Relaxed point defects in LiNdTi2O6 (Pmc21)

Each is one defect in a periodic cell, named by the atoms that it adds and removes. Nearby atoms may have rearranged, and its site needn't be the most stable one. Unless it was free, the lattice is the bulk crystal's, which may come from another functional.

Li in place of one Ti atom (Li9Nd8O48Ti15, charge -2, atomic moments summing to 0.8 μB), loosely relaxed in r2SCAN:
80
Lattice="0 10.6576 0 -7.6217 5.3288 -5.5391 -7.6217 5.3288 5.5391" pbc="T T T"
O -7.659 9.899 -4.905
O -7.628 15.179 -4.858
O -5.307 5.4 -3.736
O -5.37 10.796 -3.559
O -9.927 10.898 -3.609
O -9.906 16.18 -3.62
O -9.235 8.321 -3.174
O -6.012 8.63 -3.168
O -9.225 13.63 -3.134
O -6.002 13.555 -3.145
Li -7.692 9.554 -2.794
Li -7.538 14.962 -2.797
Nd -3.855 4.116 -2.392
Nd -11.418 9.371 -2.353
Nd -11.425 14.757 -2.353
Nd -3.793 9.347 -2.331
Ti -9.299 6.694 -2.21
Li -5.814 6.667 -2.211
Ti -9.431 12.059 -2.218
O -7.654 6.112 -2.113
Ti -5.867 12.057 -2.123
O -3.708 7.05 -2.037
O -7.641 11.444 -2.046
O -3.822 12.415 -1.96
O -11.451 17.72 -1.972
O -11.437 12.427 -1.937
O -12.955 10.448 -0.873
O -5.347 5.022 -0.776
O -2.31 5.089 -0.84
O -9.896 10.45 -0.834
O -5.319 10.444 -0.818
O -2.277 10.437 -0.822
O -12.943 15.783 -0.834
O -9.899 15.778 -0.825
O -1.625 2.349 -0.378
O -9.226 7.687 -0.406
O -1.621 7.685 -0.369
O -9.231 13.022 -0.373
O -13.592 18.325 -0.365
O -5.97 7.705 -0.269
O -13.657 12.984 -0.313
O -6.041 12.967 -0.347
Li -7.411 6.389 -0.189
Li -0.031 1.119 0.01
Li -7.68 11.76 0.025
Nd -3.861 6.587 0.32
Nd -11.441 11.915 0.446
Nd -3.811 11.896 0.433
Nd -11.44 17.239 0.405
Ti -9.397 9.244 0.54
Ti -13.511 14.607 0.516
Ti -1.804 3.926 0.552
Ti -5.843 9.252 0.577
Ti -1.786 9.26 0.571
Ti -9.409 14.597 0.554
Ti -5.85 14.582 0.572
Ti -13.443 20.005 0.571
O -7.624 9.862 0.716
O -7.627 15.193 0.725
O -3.816 3.551 0.838
O -11.386 8.876 0.754
O -3.799 8.909 0.819
O -11.421 14.24 0.793
O -5.341 5.553 1.941
O -9.856 10.852 1.91
O -5.346 10.874 1.962
O -9.918 16.189 1.959
O -9.246 8.288 2.39
O -9.203 13.633 2.382
O -6.009 13.648 2.426
O -6.002 8.318 2.463
Li -7.632 9.569 2.756
Li -7.626 14.864 2.763
Ti -9.423 6.726 3.325
Ti -5.839 6.708 3.326
Ti -9.415 12.053 3.306
Ti -5.843 12.074 3.37
O -7.629 6.131 3.489
O -7.617 11.448 3.511
Li -7.622 11.832 5.518

Nd in place of one O atom (Li8Nd9O47Ti16, charge +1), loosely relaxed in r2SCAN:
80
Lattice="0 10.6576 0 -7.6217 5.3288 -5.5391 -7.6217 5.3288 5.5391" pbc="T T T"
Li -7.104 11.756 -4.912
O -7.576 9.76 -4.818
O -7.589 15.285 -4.819
O -5.215 5.439 -3.767
O -9.819 10.852 -3.704
O -5.413 10.861 -3.644
O -9.953 16.181 -3.626
O -9.289 8.24 -3.272
O -5.991 13.577 -3.255
O -9.21 13.714 -3.077
O -5.911 8.234 -2.927
Li -7.647 9.518 -2.781
Li -7.551 14.806 -2.776
Nd -11.437 9.344 -2.484
Nd -3.81 3.939 -2.417
Nd -11.437 14.742 -2.369
Ti -9.349 12.077 -2.298
O -11.437 12.388 -2.28
Ti -9.442 6.739 -2.186
Nd -3.813 9.76 -2.235
Ti -5.877 12.086 -2.202
O -7.77 5.949 -2.117
O -7.614 11.45 -2.139
O -3.813 12.267 -2.024
O -11.436 17.68 -2.008
Ti -6.242 6.828 -1.669
O -9.839 10.359 -1.052
O -13.039 10.358 -1.045
O -5.276 5.288 -0.938
O -2.355 5.313 -0.944
O -5.421 10.551 -0.781
O -2.204 10.553 -0.776
O -12.918 15.695 -0.764
O -9.947 15.697 -0.773
O -1.658 2.494 -0.536
O -9.269 7.66 -0.453
O -5.97 13.136 -0.522
O -13.581 12.943 -0.438
O -9.286 12.939 -0.432
O -13.608 18.319 -0.443
O -6.279 7.672 -0.066
Nd -11.441 11.715 -0.086
O -1.318 7.677 -0.012
Li -15.226 11.84 0.008
Li -7.64 11.839 0.017
Nd -11.433 17.244 0.402
Ti -1.76 4.024 0.522
Nd -3.815 6.637 0.547
Ti -9.428 9.344 0.509
Nd -3.813 11.998 0.456
Ti -5.859 14.677 0.522
Ti -13.438 20.003 0.521
Li -8.108 6.433 0.571
Ti -13.395 14.506 0.587
Ti -9.463 14.513 0.583
O -3.811 3.679 0.679
O -11.44 8.877 0.65
O -3.814 8.959 0.75
Ti -5.864 9.409 0.656
Ti -1.755 9.42 0.667
O -7.654 9.939 0.701
O -7.666 15.097 0.713
O -11.43 14.106 0.903
O -10.023 10.749 1.745
O -5.432 5.518 1.839
O -5.299 10.85 1.911
O -9.839 16.183 1.894
O -9.26 8.24 2.271
O -5.963 13.568 2.277
O -6.045 8.371 2.44
Nd -11.388 12.386 2.573
O -9.286 13.571 2.633
Li -7.7 9.475 2.747
Li -7.591 14.846 2.75
Ti -5.901 6.744 3.237
Ti -9.369 6.755 3.329
O -7.635 6.12 3.408
O -7.472 11.259 3.424
Ti -5.807 12.064 3.354
Ti -8.961 12.188 3.92

Nd in place of one O atom (Li8Nd9O47Ti16, charge +3), loosely relaxed in r2SCAN:
80
Lattice="0 10.6576 0 -7.6217 5.3288 -5.5391 -7.6217 5.3288 5.5391" pbc="T T T"
Li -7.626 11.828 -5.51
O -7.619 9.867 -4.838
Nd -7.626 6.718 -4.67
O -7.625 15.034 -4.716
O -5.483 5.584 -3.571
O -9.913 10.833 -3.566
O -5.325 10.832 -3.563
O -9.768 16.23 -3.564
O -9.144 8.205 -3.241
O -6.112 8.216 -3.223
O -9.309 13.582 -3.088
O -5.931 13.586 -3.089
Li -7.624 9.486 -2.679
Li -7.618 14.568 -2.69
Nd -3.79 4.069 -2.284
Nd -11.522 9.457 -2.316
Nd -3.718 9.455 -2.311
Nd -11.452 14.714 -2.279
Ti -9.452 6.751 -2.076
Ti -5.783 6.777 -2.09
Ti -9.406 11.998 -2.135
Ti -5.828 12.003 -2.133
O -7.619 11.458 -2.03
O -11.486 12.343 -1.958
O -3.762 12.356 -1.951
O -3.799 7.14 -1.942
O -11.456 17.806 -1.943
O -5.386 5.171 -0.846
O -2.294 5.212 -0.803
O -9.93 10.459 -0.803
O -5.307 10.459 -0.797
O -9.863 15.839 -0.847
O -12.943 15.87 -0.798
O -13.083 10.459 -0.737
O -2.172 10.462 -0.727
O -1.682 2.472 -0.395
O -9.195 7.731 -0.363
O -6.044 7.727 -0.357
O -1.615 7.744 -0.378
O -9.288 13.021 -0.381
O -5.962 13.015 -0.377
O -13.559 13.128 -0.385
O -13.634 18.397 -0.371
Li -7.619 11.867 0.103
Li -7.599 6.562 0.261
Nd -3.845 6.602 0.468
Nd -11.453 11.946 0.462
Nd -3.792 11.951 0.472
Ti -9.412 14.601 0.548
Ti -5.829 14.606 0.534
Nd -11.398 17.269 0.474
Ti -1.817 4.079 0.606
Ti -9.372 9.324 0.597
Ti -5.865 9.322 0.601
Ti -13.42 14.745 0.599
O -7.623 15.192 0.575
Ti -1.885 9.203 0.69
O -7.621 9.934 0.743
Ti -13.366 19.863 0.685
O -3.842 3.656 0.809
O -11.403 14.307 0.813
O -11.424 8.95 0.857
O -3.825 8.937 0.865
O -5.443 5.564 1.943
O -9.813 16.223 1.948
O -9.916 10.883 1.974
O -5.324 10.877 1.978
O -9.221 8.31 2.391
O -6.031 8.31 2.4
O -9.181 13.673 2.392
O -6.058 13.67 2.394
Li -7.61 14.952 2.39
Li -7.622 9.549 2.838
Ti -9.393 6.76 3.348
Ti -5.857 6.754 3.349
Ti -9.384 12.073 3.342
Ti -5.847 12.082 3.339
O -7.62 11.479 3.499
O -7.627 6.066 3.612
Li -7.631 14.965 4.481

Nd in place of one O atom (Li8Nd9O47Ti16, charge +5), loosely relaxed in r2SCAN:
80
Lattice="0 10.6576 0 -7.6217 5.3288 -5.5391 -7.6217 5.3288 5.5391" pbc="T T T"
Li -7.621 11.743 -5.471
Nd -7.62 6.671 -4.871
O -7.622 9.826 -4.839
O -7.622 14.972 -4.755
O -5.514 5.563 -3.515
O -9.917 10.798 -3.545
O -5.327 10.795 -3.542
O -9.731 16.222 -3.515
O -9.091 8.146 -3.217
O -6.165 8.141 -3.215
O -9.339 13.536 -3.141
O -5.905 13.536 -3.141
Li -7.622 14.322 -2.783
Li -7.623 9.458 -2.686
Nd -3.813 4.043 -2.282
Nd -11.585 9.525 -2.287
Nd -3.656 9.525 -2.284
Nd -11.431 14.7 -2.279
Ti -9.659 6.813 -2.075
Ti -5.585 6.811 -2.076
Ti -9.403 11.99 -2.131
Ti -5.839 11.991 -2.129
O -3.815 7.175 -1.967
O -7.622 11.465 -2.032
O -11.48 12.333 -1.991
O -3.764 12.334 -1.991
O -11.43 17.833 -1.963
O -5.373 5.202 -0.834
O -2.326 5.241 -0.782
O -9.934 10.478 -0.8
O -5.309 10.479 -0.799
O -12.918 15.9 -0.778
O -9.871 15.86 -0.833
O -13.063 10.528 -0.693
O -2.181 10.53 -0.69
O -1.752 2.516 -0.402
O -9.183 7.722 -0.38
O -6.057 7.722 -0.379
O -1.6 7.766 -0.426
O -9.289 13.045 -0.399
O -5.956 13.043 -0.397
O -13.491 13.174 -0.403
O -13.647 18.423 -0.425
Li -7.621 11.883 0.114
Li -7.62 6.688 0.408
Nd -3.849 6.607 0.548
Nd -11.438 11.973 0.463
Nd -3.806 11.974 0.463
Nd -11.394 17.266 0.549
Ti -1.843 4.113 0.611
Ti -9.382 9.33 0.578
Ti -5.858 9.33 0.579
Ti -9.385 14.613 0.554
Ti -5.856 14.613 0.554
Ti -13.397 14.769 0.612
O -7.622 15.24 0.573
Ti -1.875 9.234 0.659
O -7.621 9.922 0.73
Ti -13.368 19.892 0.658
O -11.429 8.949 0.832
O -3.816 8.948 0.834
O -3.868 3.676 0.854
O -11.378 14.332 0.856
O -5.525 5.571 1.976
O -9.941 10.88 1.977
O -5.302 10.88 1.979
O -9.72 16.229 1.976
O -9.234 8.335 2.372
O -6.01 8.336 2.374
O -9.166 13.642 2.407
O -6.076 13.643 2.408
Li -7.617 15.427 2.441
Li -7.621 9.524 2.823
Ti -9.371 12.046 3.316
Ti -5.872 12.047 3.318
Ti -9.402 6.821 3.367
Ti -5.84 6.82 3.367
O -7.622 11.455 3.509
O -7.622 6.253 3.705
Li -7.623 14.012 4.353

Nd in place of one O atom (Li8Nd9O47Ti16, charge +4, atomic moments summing to 0.6 μB), loosely relaxed in r2SCAN:
80
Lattice="0 10.6576 0 -7.6217 5.3288 -5.5391 -7.6217 5.3288 5.5391" pbc="T T T"
Li -7.621 11.837 -5.502
O -7.621 9.84 -4.843
Nd -7.62 6.717 -4.728
O -7.622 15.012 -4.71
O -9.915 10.812 -3.559
O -5.33 10.813 -3.559
O -5.475 5.577 -3.542
O -9.767 16.233 -3.543
O -9.104 8.182 -3.218
O -6.136 8.184 -3.219
O -9.328 13.559 -3.106
O -5.916 13.562 -3.105
Li -7.618 9.489 -2.691
Li -7.623 14.459 -2.711
Nd -3.782 4.046 -2.283
Nd -11.55 9.488 -2.302
Nd -3.696 9.489 -2.302
Nd -11.464 14.704 -2.281
Ti -9.564 6.796 -2.086
Ti -5.676 6.795 -2.088
Ti -9.407 11.987 -2.131
Ti -5.834 11.99 -2.131
O -7.622 11.46 -2.028
O -11.494 12.323 -1.982
O -3.752 12.324 -1.98
O -3.82 7.163 -1.943
O -11.42 17.818 -1.947
O -5.353 5.176 -0.838
O -2.31 5.228 -0.791
O -9.929 10.46 -0.801
O -5.316 10.461 -0.801
O -9.891 15.832 -0.838
O -12.933 15.888 -0.791
O -13.077 10.47 -0.72
O -2.167 10.47 -0.719
O -1.71 2.488 -0.402
O -9.197 7.722 -0.355
O -6.046 7.723 -0.354
O -1.617 7.754 -0.389
O -9.299 13.02 -0.393
O -5.947 13.02 -0.392
O -13.534 13.148 -0.404
O -13.625 18.411 -0.389
Li -7.62 11.874 0.108
Li -7.619 6.586 0.301
Nd -3.848 6.617 0.505
Nd -11.45 11.944 0.459
Nd -3.796 11.944 0.459
Ti -9.411 14.612 0.525
Ti -5.829 14.61 0.525
O -7.621 15.194 0.534
Nd -11.396 17.273 0.504
Ti -1.834 4.106 0.592
Ti -9.375 9.318 0.593
Ti -5.867 9.317 0.593
Ti -13.405 14.762 0.593
Ti -1.885 9.208 0.692
O -7.622 9.931 0.743
Ti -13.361 19.866 0.688
O -3.844 3.648 0.833
O -11.402 14.305 0.834
O -11.422 8.949 0.859
O -3.823 8.949 0.861
O -5.477 5.559 1.946
O -9.769 16.218 1.946
O -9.924 10.892 1.987
O -5.32 10.891 1.988
O -9.212 8.31 2.394
O -6.034 8.309 2.394
O -9.173 13.667 2.392
O -6.069 13.666 2.39
Li -7.614 15.038 2.367
Li -7.621 9.541 2.836
Ti -9.367 12.087 3.332
Ti -5.878 12.084 3.332
Ti -9.382 6.764 3.354
Ti -5.86 6.765 3.354
O -7.622 11.463 3.507
O -7.623 6.071 3.665
Li -7.636 14.904 4.469

Nd in place of one Li atom (Li7Nd9O48Ti16, charge +2), loosely relaxed in r2SCAN:
80
Lattice="0 10.6576 0 -7.6217 5.3288 -5.5391 -7.6217 5.3288 5.5391" pbc="T T T"
O -7.619 9.79 -4.891
Nd -7.618 6.683 -4.794
O -7.619 15.022 -4.774
O -5.4 5.557 -3.647
O -9.893 10.822 -3.611
O -5.344 10.823 -3.61
O -9.839 16.214 -3.647
O -9.148 8.191 -3.253
O -6.09 8.192 -3.252
O -9.279 13.586 -3.163
O -5.958 13.588 -3.16
Li -7.618 9.512 -2.775
Li -7.618 14.718 -2.716
Nd -3.817 4.05 -2.377
Nd -11.416 14.708 -2.374
Nd -11.472 9.414 -2.341
Nd -3.765 9.413 -2.34
O -7.619 6.117 -2.193
Ti -9.441 6.71 -2.15
Ti -5.795 6.711 -2.151
Ti -9.395 12.034 -2.198
Ti -5.84 12.035 -2.197
O -7.619 11.446 -2.078
O -3.834 7.075 -2.001
O -11.432 12.361 -2
O -3.807 12.362 -1.999
O -11.406 17.734 -2.001
O -2.311 5.162 -0.854
O -12.926 15.821 -0.852
O -5.36 5.127 -0.845
O -9.896 10.447 -0.842
O -5.341 10.448 -0.841
O -13.006 10.461 -0.804
O -2.234 10.461 -0.804
O -9.878 15.785 -0.844
O -1.736 2.446 -0.418
O -9.225 7.704 -0.407
O -6.013 7.702 -0.406
O -1.65 7.67 -0.418
O -9.242 13.028 -0.415
O -5.996 13.027 -0.413
O -13.498 13.105 -0.418
O -13.589 18.325 -0.415
Li -7.618 6.463 0.019
Li -7.618 11.812 0.012
Nd -3.848 6.596 0.427
Nd -11.401 11.937 0.412
Nd -3.833 11.938 0.412
Nd -11.387 17.256 0.426
Ti -1.828 9.204 0.546
Ti -9.383 9.289 0.55
Ti -5.852 9.288 0.549
Ti -13.409 19.861 0.546
Ti -1.847 4.069 0.554
Ti -9.382 14.592 0.552
Ti -5.853 14.592 0.552
Ti -13.388 14.726 0.556
O -7.618 9.875 0.706
O -7.619 15.194 0.705
O -3.836 3.628 0.807
O -11.431 8.92 0.775
O -3.809 8.919 0.777
O -11.403 14.286 0.807
O -5.396 5.531 1.941
O -9.9 10.849 1.928
O -5.337 10.848 1.929
O -9.843 16.189 1.942
O -9.248 8.289 2.356
O -5.988 8.29 2.359
O -9.24 13.604 2.358
O -5.996 13.605 2.36
Li -7.617 9.51 2.775
Li -7.617 14.877 2.785
Ti -9.402 6.732 3.312
Ti -5.834 6.731 3.312
Ti -9.39 12.038 3.3
Ti -5.845 12.039 3.301
O -7.618 11.444 3.474
O -7.619 6.203 3.625
Li -7.618 11.807 5.509

Nd in place of one Ti atom (Li8Nd9O48Ti15, charge -1), loosely relaxed in r2SCAN:
80
Lattice="0 10.6576 0 -7.6217 5.3288 -5.5391 -7.6217 5.3288 5.5391" pbc="T T T"
O -7.648 9.907 -4.933
O -7.619 15.213 -4.815
O -9.864 10.821 -3.595
O -5.315 11.022 -3.646
O -9.967 16.153 -3.644
O -9.123 8.212 -3.171
O -6.03 8.724 -3.208
O -9.266 13.591 -3.179
O -5.993 13.656 -3.137
Li -7.684 9.678 -2.89
Li -7.691 14.665 -2.767
Nd -3.766 4.068 -2.4
Nd -11.415 9.369 -2.351
Nd -3.803 9.466 -2.401
Nd -11.466 14.709 -2.352
Ti -9.459 6.644 -2.224
Nd -6.069 6.773 -2.237
Ti -9.389 12.034 -2.224
Ti -5.818 12.08 -2.228
O -7.607 11.49 -2.077
O -11.423 12.377 -2.001
O -3.788 12.401 -1.967
O -11.423 17.717 -2.007
O -7.939 5.721 -1.933
O -3.699 7.154 -1.934
O -12.96 10.438 -0.883
O -9.85 10.446 -0.863
O -12.96 15.801 -0.852
O -5.237 5.021 -0.768
O -2.293 5.102 -0.835
O -5.346 10.428 -0.831
O -2.256 10.446 -0.845
O -10.025 15.745 -0.78
O -1.61 2.349 -0.411
O -9.201 7.683 -0.407
O -1.571 7.692 -0.361
O -9.224 13.024 -0.41
O -5.994 12.999 -0.359
O -13.59 18.361 -0.395
O -13.625 12.97 -0.328
O -6.076 7.645 -0.086
Li -7.607 11.786 -0.017
Li -7.766 6.413 0.173
Nd -3.788 6.585 0.429
Nd -11.382 11.909 0.36
Nd -3.827 11.904 0.405
Nd -11.441 17.26 0.375
Ti -1.774 3.922 0.536
Ti -9.378 9.248 0.524
Ti -1.791 9.271 0.545
Ti -13.488 14.596 0.549
Ti -9.409 14.586 0.546
Ti -13.458 19.978 0.549
Ti -5.844 9.299 0.607
Ti -5.832 14.568 0.584
O -11.349 8.89 0.72
O -7.619 9.892 0.73
O -7.621 15.165 0.727
O -3.807 8.91 0.788
O -11.433 14.215 0.806
O -3.771 3.539 0.856
O -12.802 10.723 1.76
O -5.332 5.53 1.946
O -9.867 10.888 1.93
O -5.35 10.859 1.944
O -9.877 16.222 1.915
O -9.218 8.296 2.373
O -5.986 13.621 2.405
O -9.219 13.651 2.376
O -6.003 8.33 2.496
Li -7.635 9.562 2.785
Li -7.606 14.839 2.757
Ti -9.388 6.728 3.313
Ti -5.832 6.708 3.325
Ti -9.418 12.087 3.316
Ti -5.856 12.038 3.358
O -7.618 6.112 3.461
O -7.619 11.47 3.495
Li -7.655 6.434 5.46
Li -7.599 11.819 5.519

Ti in place of one O atom (Li8Nd8O47Ti17, charge +2), loosely relaxed in r2SCAN:
80
Lattice="0 10.6576 0 -7.6217 5.3288 -5.5391 -7.6217 5.3288 5.5391" pbc="T T T"
Li -7.615 6.444 -5.534
O -7.599 9.859 -5.044
O -7.619 15.167 -4.827
O -5.363 5.501 -3.626
O -9.749 10.86 -3.588
O -5.454 10.854 -3.584
O -9.884 16.141 -3.639
Li -7.503 10.332 -3.298
O -9.262 13.614 -3.158
O -5.962 13.62 -3.169
O -9.107 8.351 -3.035
O -6.199 8.387 -2.912
Li -7.621 14.701 -2.793
Nd -11.417 14.699 -2.358
Nd -3.803 4.065 -2.338
Nd -11.378 9.398 -2.33
Nd -3.869 9.379 -2.293
Ti -9.418 12.064 -2.179
Ti -5.788 12.09 -2.158
Ti -9.509 17.249 -2.152
Ti -5.762 6.61 -2.143
O -3.816 7.042 -1.965
O -7.6 11.568 -1.961
O -11.431 12.377 -2.002
O -3.783 12.397 -2.01
O -11.433 17.709 -1.975
O -7.617 6.279 -1.856
Ti -7.689 8.332 -1.519
O -2.256 5.101 -0.851
O -5.33 5.198 -0.78
O -12.965 10.437 -0.846
O -2.27 10.444 -0.848
O -9.909 10.47 -0.81
O -5.292 10.529 -0.791
O -12.939 15.744 -0.844
O -9.901 15.768 -0.797
O -1.606 2.341 -0.379
O -9.271 7.664 -0.365
O -1.608 7.681 -0.404
O -13.614 12.994 -0.379
O -9.301 13.025 -0.37
O -5.919 13.092 -0.395
O -13.604 18.331 -0.401
Li -7.609 11.993 -0.034
Li -8.007 6.18 0.194
O -7.563 9.501 0.162
Nd -11.446 11.889 0.411
Nd -3.772 11.951 0.419
Nd -3.716 6.552 0.46
Ti -1.774 9.282 0.537
Ti -13.428 14.58 0.519
Nd -11.483 17.235 0.461
Ti -1.762 3.915 0.557
Ti -9.456 9.309 0.636
Ti -9.445 14.547 0.639
Ti -5.829 14.631 0.619
Ti -13.466 19.944 0.556
Ti -5.77 9.4 0.676
O -3.739 3.614 0.834
O -11.411 8.912 0.799
O -3.823 8.869 0.757
O -7.633 15.082 0.752
O -11.494 14.22 0.872
O -5.321 5.522 1.94
O -9.841 10.838 1.908
O -5.341 10.865 1.924
O -9.887 16.194 1.92
O -9.192 8.304 2.412
O -6.017 8.298 2.379
O -9.274 13.608 2.397
O -5.963 13.621 2.387
Li -7.63 14.799 2.821
Ti -9.388 6.698 3.316
Ti -5.842 6.696 3.309
Li -7.642 9.373 3.31
Ti -9.377 12.029 3.349
Ti -5.841 12.075 3.363
O -7.611 6.107 3.463
O -7.611 11.433 3.47
Li -7.625 11.842 5.475

Ti in place of one O atom (Li8Nd8O47Ti17, charge +4), loosely relaxed in r2SCAN:
80
Lattice="0 10.6576 0 -7.6217 5.3288 -5.5391 -7.6217 5.3288 5.5391" pbc="T T T"
O -7.555 9.823 -4.993
O -7.604 15.165 -4.816
O -9.932 16.074 -3.668
O -5.39 5.524 -3.643
O -9.676 10.817 -3.573
O -5.464 10.803 -3.563
Li -7.421 10.425 -3.288
O -9.331 13.561 -3.24
O -5.912 13.615 -3.197
O -9.142 8.287 -3.092
Li -7.623 14.519 -2.796
O -6.131 8.358 -2.425
Nd -11.414 14.655 -2.395
Nd -3.758 4.042 -2.323
Nd -11.376 9.4 -2.337
Ti -5.737 6.505 -2.179
Nd -3.849 9.369 -2.243
Ti -9.403 12.044 -2.172
Ti -5.746 12.1 -2.148
Ti -9.568 17.173 -2.112
O -3.817 6.996 -1.964
O -7.577 11.668 -1.951
O -11.427 12.33 -2.03
O -3.761 12.387 -2.03
O -11.484 17.695 -2.017
O -7.593 6.306 -1.717
Ti -7.907 8.254 -1.618
O -2.177 5.096 -0.862
O -12.918 15.758 -0.891
O -5.301 5.26 -0.768
O -12.972 10.424 -0.848
O -9.848 10.447 -0.826
O -2.267 10.461 -0.846
O -5.307 10.606 -0.765
O -9.963 15.742 -0.788
O -1.582 2.345 -0.403
O -9.408 7.66 -0.377
O -1.626 7.707 -0.44
O -13.58 13.005 -0.391
O -9.336 13.043 -0.398
O -5.864 13.171 -0.423
O -13.625 18.323 -0.405
Li -15.195 11.776 -0.028
Li -7.58 12.219 -0.049
O -7.528 9.285 0.109
Li -8.187 6.22 0.39
Nd -11.426 11.881 0.379
Nd -3.734 12.015 0.418
Ti -13.38 14.635 0.437
Ti -1.724 3.906 0.545
Nd -3.605 6.497 0.5
Ti -1.723 9.316 0.53
Nd -11.497 17.259 0.496
Ti -13.44 19.928 0.532
O -4.013 8.805 0.62
Ti -9.474 14.544 0.643
Ti -5.848 14.685 0.632
Ti -9.438 9.309 0.657
Ti -5.766 9.543 0.719
O -7.651 15.077 0.726
O -3.705 3.668 0.822
O -11.422 8.955 0.801
O -11.514 14.204 0.917
O -5.319 5.538 1.917
O -9.813 10.828 1.892
O -5.382 10.89 1.889
O -9.859 16.203 1.894
O -9.191 8.293 2.387
O -6.023 8.312 2.374
O -9.281 13.605 2.383
O -5.98 13.651 2.373
Li -7.654 14.804 2.832
Ti -9.373 6.687 3.317
Ti -5.842 6.715 3.29
Li -7.673 9.377 3.326
Ti -9.367 12.037 3.339
Ti -5.853 12.138 3.372
O -7.602 6.1 3.451
O -7.595 11.45 3.463
Li -7.66 11.84 5.468

Ti in place of one O atom (Li8Nd8O47Ti17, charge +6), loosely relaxed in r2SCAN:
80
Lattice="0 10.6576 0 -7.6217 5.3288 -5.5391 -7.6217 5.3288 5.5391" pbc="T T T"
O -7.55 9.813 -5.034
O -7.626 15.129 -4.805
O -5.429 5.551 -3.622
O -9.65 10.78 -3.595
O -5.469 10.78 -3.582
O -9.912 16.093 -3.61
Li -7.433 10.43 -3.336
O -9.357 13.529 -3.265
O -5.893 13.581 -3.236
O -9.073 8.279 -2.934
Li -7.63 14.379 -2.828
Nd -11.439 14.563 -2.378
Nd -3.798 4.028 -2.309
O -6.162 8.397 -2.299
Nd -11.373 9.413 -2.328
Nd -3.84 9.394 -2.257
Ti -9.4 12.01 -2.184
Ti -5.748 12.078 -2.163
Ti -5.71 6.508 -2.144
O -11.418 12.251 -2.069
Ti -9.623 17.103 -2.132
O -3.852 7.033 -1.954
O -7.575 11.649 -1.965
O -3.76 12.36 -2.047
O -11.409 17.715 -2.03
O -7.623 6.485 -1.602
Ti -7.863 8.373 -1.52
O -2.199 5.108 -0.878
O -12.893 15.797 -0.918
O -5.327 5.269 -0.775
O -12.994 10.433 -0.845
O -9.811 10.44 -0.816
O -2.257 10.461 -0.834
O -5.303 10.608 -0.757
O -9.956 15.764 -0.836
O -1.619 7.697 -0.466
O -13.544 13.042 -0.454
O -5.851 13.182 -0.46
O -1.592 2.345 -0.383
O -9.373 7.701 -0.353
O -9.355 13.062 -0.43
O -13.604 18.339 -0.445
Li -7.589 12.171 -0.053
Li -15.209 11.778 -0.022
O -7.54 9.352 0.147
Nd -11.446 11.894 0.367
Nd -3.744 12.025 0.414
Ti -13.37 14.667 0.394
Ti -1.734 3.946 0.497
Li -8.177 6.272 0.467
Nd -3.626 6.5 0.524
Ti -1.747 9.27 0.506
Nd -11.488 17.278 0.502
Ti -13.472 19.93 0.524
O -3.962 8.825 0.641
Ti -9.465 14.528 0.65
Ti -5.872 14.663 0.637
Ti -9.481 9.34 0.704
Ti -5.732 9.546 0.727
O -7.661 15.076 0.711
O -3.687 3.672 0.823
O -11.416 8.98 0.804
O -11.504 14.219 0.891
O -5.341 5.503 1.907
O -9.857 10.842 1.906
O -5.339 10.868 1.908
O -9.842 16.208 1.879
O -6.009 8.273 2.32
O -5.956 13.611 2.339
O -9.205 8.31 2.406
O -9.284 13.599 2.365
Li -7.659 14.803 2.864
Ti -9.381 6.69 3.32
Ti -5.863 6.68 3.276
Li -7.639 9.316 3.289
Ti -9.372 12.036 3.333
O -7.614 6.097 3.447
O -7.597 11.451 3.438
Ti -5.868 12.111 3.365
Li -7.645 11.857 5.467

Ti in place of one O atom (Li8Nd8O47Ti17, charge +3, atomic moments summing to 0.7 μB), loosely relaxed in r2SCAN:
80
Lattice="0 10.6576 0 -7.6217 5.3288 -5.5391 -7.6217 5.3288 5.5391" pbc="T T T"
O -7.58 9.841 -5.014
O -7.613 15.164 -4.82
O -5.381 5.52 -3.626
O -9.731 10.84 -3.586
O -5.457 10.837 -3.579
O -9.887 16.115 -3.646
Li -7.391 10.372 -3.291
O -9.281 13.587 -3.191
O -5.941 13.621 -3.177
O -9.137 8.319 -3.047
Li -7.628 14.648 -2.794
O -6.192 8.381 -2.722
Nd -11.405 14.672 -2.381
Nd -3.784 4.056 -2.322
Nd -11.38 9.397 -2.338
Nd -3.85 9.389 -2.284
Ti -5.745 6.556 -2.17
Ti -9.405 12.049 -2.183
Ti -5.768 12.1 -2.15
Ti -9.532 17.213 -2.13
O -7.585 11.601 -1.955
O -11.429 12.349 -2.017
O -3.772 12.39 -2.02
O -11.46 17.696 -1.989
O -3.844 7.052 -1.939
O -7.601 6.291 -1.787
Ti -7.807 8.307 -1.582
O -2.227 5.107 -0.85
O -2.256 10.457 -0.852
O -12.932 15.745 -0.868
O -5.319 5.22 -0.781
O -12.97 10.428 -0.843
O -9.888 10.46 -0.816
O -5.288 10.547 -0.787
O -9.922 15.756 -0.79
O -1.597 2.353 -0.39
O -9.344 7.66 -0.361
O -1.613 7.692 -0.421
O -13.602 12.998 -0.385
O -9.317 13.029 -0.384
O -5.89 13.117 -0.404
O -13.617 18.322 -0.404
Li -15.228 11.77 -0.009
Li -7.594 12.105 -0.043
O -7.552 9.411 0.109
Li -8.111 6.19 0.27
Nd -11.44 11.887 0.395
Nd -3.749 11.969 0.421
Nd -3.678 6.54 0.484
Ti -1.762 9.295 0.532
Ti -13.402 14.607 0.472
Nd -11.486 17.246 0.478
Ti -13.465 19.926 0.541
Ti -1.753 3.924 0.555
Ti -9.451 9.307 0.645
Ti -9.455 14.539 0.641
Ti -5.832 14.655 0.623
O -3.859 8.867 0.719
Ti -5.772 9.463 0.693
O -7.639 15.072 0.739
O -3.727 3.628 0.83
O -11.423 8.934 0.807
O -11.504 14.213 0.888
O -5.325 5.522 1.93
O -9.85 10.841 1.913
O -5.356 10.865 1.914
O -9.867 16.201 1.906
O -9.189 8.308 2.405
O -6.016 8.299 2.376
O -9.28 13.603 2.391
O -5.972 13.63 2.38
Li -7.64 14.802 2.827
Ti -9.377 6.696 3.316
Ti -5.843 6.703 3.301
Li -7.653 9.364 3.322
Ti -9.368 12.027 3.351
Ti -5.842 12.096 3.357
O -7.607 6.103 3.458
O -7.607 11.435 3.465
Li -7.643 11.841 5.477
